Relaxed structures: Rh(111) on YF3(111) (β-YF3 structure)

The metal film is strained to fit the substrate, and the learned potential PET-MAD placed it. DFT then relaxed the substrate's upper half and the film's two nearest planes, with the rest of the film rigid.

The substrate's slab alone (72 F and 24 Y atoms), relaxed in r2SCAN+rVV10:
96
Lattice="2.4516 7.7232 0 -12.9627 7.7232 0 0 0 28.7141" pbc="T T F"
F -8.694 6.795 5.5
F -0.987 6.795 5.5
F -11.909 9.052 5.818
F -4.202 9.052 5.818
F -0.97 3.662 6.091
F -3.184 5.338 6.112
F -6.226 11.386 6.091
F -8.44 13.062 6.112
Y -10.653 7.451 6.529
Y -2.945 7.451 6.529
F -8.822 8.984 6.56
F -1.115 8.984 6.56
F -5.092 3.462 6.693
F -10.348 11.185 6.693
Y -7.254 7.324 7.004
Y 0.453 7.324 7.004
Y -2.931 3.373 7.166
Y -8.186 11.096 7.166
F -1.231 1.601 7.388
F -5.026 6.955 7.369
F -6.487 9.325 7.388
F -10.282 14.678 7.369
Y 0.62 2.959 7.475
Y -4.636 10.682 7.475
F -6.847 5.274 7.773
F 0.86 5.274 7.773
F -9.194 6.739 8.098
F -1.487 6.739 8.098
F -10.951 8.944 8.188
F -3.244 8.944 8.188
F -1.248 3.982 8.595
F -6.503 11.705 8.595
F -3.597 4.926 8.676
F -8.853 12.649 8.676
F -3.288 2.166 9.217
F -6.89 7.483 9.17
F 0.817 7.483 9.17
F -8.543 9.89 9.217
F -5.745 3.548 9.325
F -11 11.271 9.325
Y -5.464 5.787 9.659
Y -10.72 13.51 9.659
F 0.08 1.859 9.787
F -5.176 9.582 9.787
F -11.321 7.111 9.885
F -3.614 7.111 9.885
Y -1.919 5.577 10.059
Y -7.174 13.301 10.059
Y -10.697 9.302 10.375
Y -2.99 9.302 10.375
F -7.43 5.317 10.629
F 0.277 5.317 10.629
F -8.992 7.761 10.596
F -1.285 7.761 10.596
Y -1.881 1.395 10.815
Y -7.136 9.118 10.816
F -1.585 3.598 11.156
F -6.84 11.321 11.156
F -4.062 4.945 11.255
F -5.725 7.387 11.299
F 1.982 7.387 11.299
F -9.317 12.669 11.255
F -9.019 9.959 11.784
F -1.312 9.959 11.784
F -11.381 10.891 11.873
F -3.674 10.891 11.873
F -9.351 5.908 12.283
F -1.644 5.908 12.283
F -11.125 8.141 12.361
F -3.418 8.141 12.361
F -0.513 1.879 12.712
F -5.769 9.602 12.712
Y -0.274 4.183 13.036
Y -5.529 11.906 13.036
F -6.135 5.537 13.073
F 1.572 5.537 13.073
F -7.584 7.918 13.118
F 0.124 7.918 13.118
Y -4.436 3.765 13.304
Y -9.691 11.488 13.304
Y -5.356 7.541 13.453
Y 2.351 7.541 13.453
F -2.274 3.677 13.788
F -7.53 11.401 13.788
F -3.791 5.882 13.887
Y -9.668 7.421 13.922
Y -1.961 7.421 13.922
F -9.046 13.605 13.887
F -9.432 9.53 14.356
F -1.725 9.53 14.356
F -11.64 11.208 14.4
F -3.933 11.208 14.4
F -8.424 5.815 14.663
F -0.717 5.815 14.663
F -11.624 8.066 14.96
F -3.917 8.066 14.96

The strained film alone (72 Rh atoms), relaxed in r2SCAN+rVV10:
72
Lattice="2.4516 7.7232 0 -12.9627 7.7232 0 0 0 28.7141" pbc="T T F"
Rh -1.058 0.778 17.396
Rh -2.946 2.923 17.396
Rh -0.241 3.352 17.396
Rh -7.54 4.64 17.396
Rh -4.835 5.069 17.396
Rh -2.129 5.498 17.396
Rh 0.576 5.927 17.396
Rh -9.428 6.785 17.396
Rh -6.723 7.214 17.396
Rh -4.017 7.643 17.396
Rh -1.312 8.072 17.396
Rh -11.316 8.93 17.396
Rh -8.611 9.359 17.396
Rh -5.905 9.788 17.396
Rh -3.2 10.217 17.396
Rh -10.499 11.505 17.396
Rh -7.793 11.934 17.396
Rh -9.681 14.079 17.396
Rh -1.459 2.326 19.507
Rh -6.052 4.043 19.507
Rh -3.347 4.472 19.507
Rh -0.641 4.901 19.507
Rh -7.94 6.188 19.507
Rh -5.235 6.617 19.507
Rh -2.529 7.046 19.507
Rh 0.176 7.475 19.507
Rh -12.533 7.904 19.507
Rh -9.828 8.333 19.507
Rh -7.123 8.762 19.507
Rh -4.417 9.191 19.507
Rh -1.712 9.621 19.507
Rh -11.716 10.479 19.507
Rh -9.011 10.908 19.507
Rh -6.305 11.337 19.507
Rh -10.899 13.053 19.507
Rh -8.194 13.482 19.507
Rh 0.032 1.732 21.6
Rh -4.561 3.449 21.6
Rh -1.856 3.878 21.6
Rh 0.849 4.307 21.6
Rh -6.449 5.594 21.6
Rh -3.744 6.023 21.6
Rh -1.039 6.452 21.6
Rh 1.667 6.881 21.6
Rh -11.042 7.31 21.6
Rh -8.337 7.739 21.6
Rh -5.632 8.168 21.6
Rh -2.927 8.598 21.6
Rh -0.221 9.027 21.6
Rh -10.225 9.885 21.6
Rh -7.52 10.314 21.6
Rh -4.815 10.743 21.6
Rh -9.408 12.459 21.6
Rh -6.703 12.888 21.6
Rh -1.142 0.731 23.787
Rh -3.03 2.877 23.787
Rh -0.325 3.306 23.787
Rh -7.623 4.593 23.787
Rh -4.918 5.022 23.787
Rh -2.213 5.451 23.787
Rh 0.492 5.88 23.787
Rh -9.511 6.738 23.787
Rh -6.806 7.167 23.787
Rh -4.101 7.596 23.787
Rh -1.396 8.026 23.787
Rh -11.399 8.884 23.787
Rh -8.694 9.313 23.787
Rh -5.989 9.742 23.787
Rh -3.284 10.171 23.787
Rh -10.582 11.458 23.787
Rh -7.877 11.887 23.787
Rh -9.765 14.033 23.787
